Relaxed structures from a DFT study of B on Si's site next to Sn on Si's site in SiO2 (P3221)

They can include metastable forms, forms that only their symmetry keeps from distorting, and reference structures, such as a clean host or a free molecule. Many lattices were held, and may come from another functional. Learned potentials proposed many of the starting structures, and made any amorphous part.

A supercell with the defect (1 B, 96 O, 46 Si and 1 Sn atoms, net moment 1 μB), relaxed in HSE06:
144
Lattice="-12.2981 4.2602 0 -2.4596 -12.7805 0 7.3788 4.2602 10.8321" pbc="T T T"
Si -8.587 -6.264 0
Si -3.597 -6.285 0.023
Si -11.019 -1.995 0
Si -6.068 -2.007 0.005
Si -8.485 2.223 0.075
B -13.524 -6.215 0.198
O -12.14 -6.219 0.495
O -4.563 -10.222 0.59
O -9.555 -1.76 0.624
O -4.614 -1.749 0.647
O -11.954 2.462 0.61
O -7.151 -6.016 0.683
O -2.186 -5.962 0.719
O -7.003 2.387 0.667
O -4.667 -6.752 1.131
O -9.648 -6.745 1.108
O -2.139 -2.516 1.129
O -12.03 -2.461 1.171
O -7.088 -2.492 1.157
O -9.5 1.68 1.207
O -4.53 1.718 1.163
O -2.059 -10.691 1.301
Si -11.131 -6.522 1.711
Si -3.576 -10.644 1.799
Si -6.104 -6.498 1.81
Si -8.551 -2.254 1.786
Si -3.58 -2.228 1.791
Si -5.986 1.921 1.821
Si -10.968 1.975 1.803
Si -1.171 -6.487 1.856
O -9.08 -3.628 2.428
O -11.511 0.604 2.442
O -1.604 0.715 2.392
O -11.534 -7.864 2.506
O -6.602 -7.873 2.478
O -1.721 -7.854 2.494
O -4.116 -3.582 2.474
O -6.515 0.551 2.483
O -11.066 -5.307 2.789
O -5.99 -5.358 2.944
O -8.486 -1.124 2.935
O -3.455 -1.078 2.911
O 1.381 -1.148 2.946
O -3.668 -9.556 2.993
O -1.078 -5.39 3.029
O -5.939 3.05 2.963
Si -10.078 -4.27 3.523
Si -2.526 0.072 3.548
Si -7.532 -8.544 3.609
Si -2.663 -8.482 3.646
Si -5.065 -4.223 3.609
Si -0.123 -4.248 3.631
Si -7.545 -0.002 3.597
Si -10.007 4.257 3.632
O -8.556 -7.463 4.216
O -10.962 -3.118 4.226
O -1.047 -3.088 4.249
O -8.471 1.166 4.202
O -3.485 1.172 4.231
O -3.575 -7.348 4.33
O -6.017 -3.095 4.258
O 1.332 1.103 4.302
O -9.175 -4.969 4.665
O -1.559 -0.547 4.683
O -1.724 -9.16 4.768
O 0.826 -4.863 4.783
O -4.141 -4.84 4.776
O -6.693 -0.621 4.815
O -9.076 3.626 4.793
O -4.144 3.652 4.79
Si -8.615 -6.314 5.341
Si 1.306 -6.273 5.4
Si -6.08 -1.975 5.414
Si -1.091 -1.925 5.362
Si -8.54 2.24 5.407
Si -3.609 2.268 5.41
Si 1.268 2.255 5.427
Si -3.652 -6.208 5.465
O -7.136 -6.079 5.94
O -9.519 -1.824 6.033
O 0.36 -1.737 6.026
O -4.608 -1.64 5.974
O -2.194 -5.985 6.107
O -7.083 2.443 6.061
O -2.17 2.534 6.077
O 2.728 2.518 6.057
O -2.122 -2.349 6.52
O -4.621 1.726 6.549
O -7.117 6.007 6.549
O -4.68 -6.657 6.628
O 0.285 -6.744 6.558
O -7.024 -2.505 6.626
O 2.774 -2.544 6.578
O 0.282 1.779 6.612
Si -3.593 -2.152 7.12
Si -6.197 -6.557 7.166
Si -1.161 -6.508 7.227
Si -8.519 -2.285 7.209
Si 1.317 -2.269 7.209
Si -6.071 1.945 7.213
Si -1.176 2.034 7.241
Si 3.738 2.01 7.208
O -4.101 -3.578 7.66
O -9.017 -3.671 7.849
O -4.203 4.793 7.756
O -1.672 -7.894 7.868
O 0.77 -3.635 7.861
O -6.563 0.557 7.875
O 3.221 0.632 7.854
O -1.709 0.661 7.881
O -3.575 -1.107 8.345
O -6.332 -5.504 8.381
O -1.078 -5.404 8.398
O 3.82 -5.413 8.363
O 1.376 -1.15 8.369
O -6.022 3.048 8.391
O 3.842 3.125 8.37
O -1.109 3.157 8.396
Si 2.343 -8.537 9.016
Si -0.147 -4.259 9.035
Si -7.478 -0.091 9.033
Si -2.641 0.014 9.026
Si 2.317 -0.018 9.016
Si -5.084 4.216 8.983
Si -0.148 4.278 9.033
Sn -5.211 -4.136 9.099
O -6.001 5.363 9.642
O 1.433 -7.377 9.657
O -1.088 -3.127 9.68
O -3.594 1.121 9.697
O 1.397 1.106 9.707
O -1.07 5.435 9.676
O 3.97 -3.228 9.794
O -6.51 -2.906 9.926
O -6.47 -0.815 10.12
O 3.281 -0.689 10.119
O -4.125 3.636 10.145
O 0.788 -4.889 10.188
O -1.695 -0.624 10.161
O 0.787 3.626 10.175
O 5.738 3.607 10.165
O -4.05 -4.842 10.43
Si 1.355 -6.258 10.818
Si 6.255 2.223 10.802
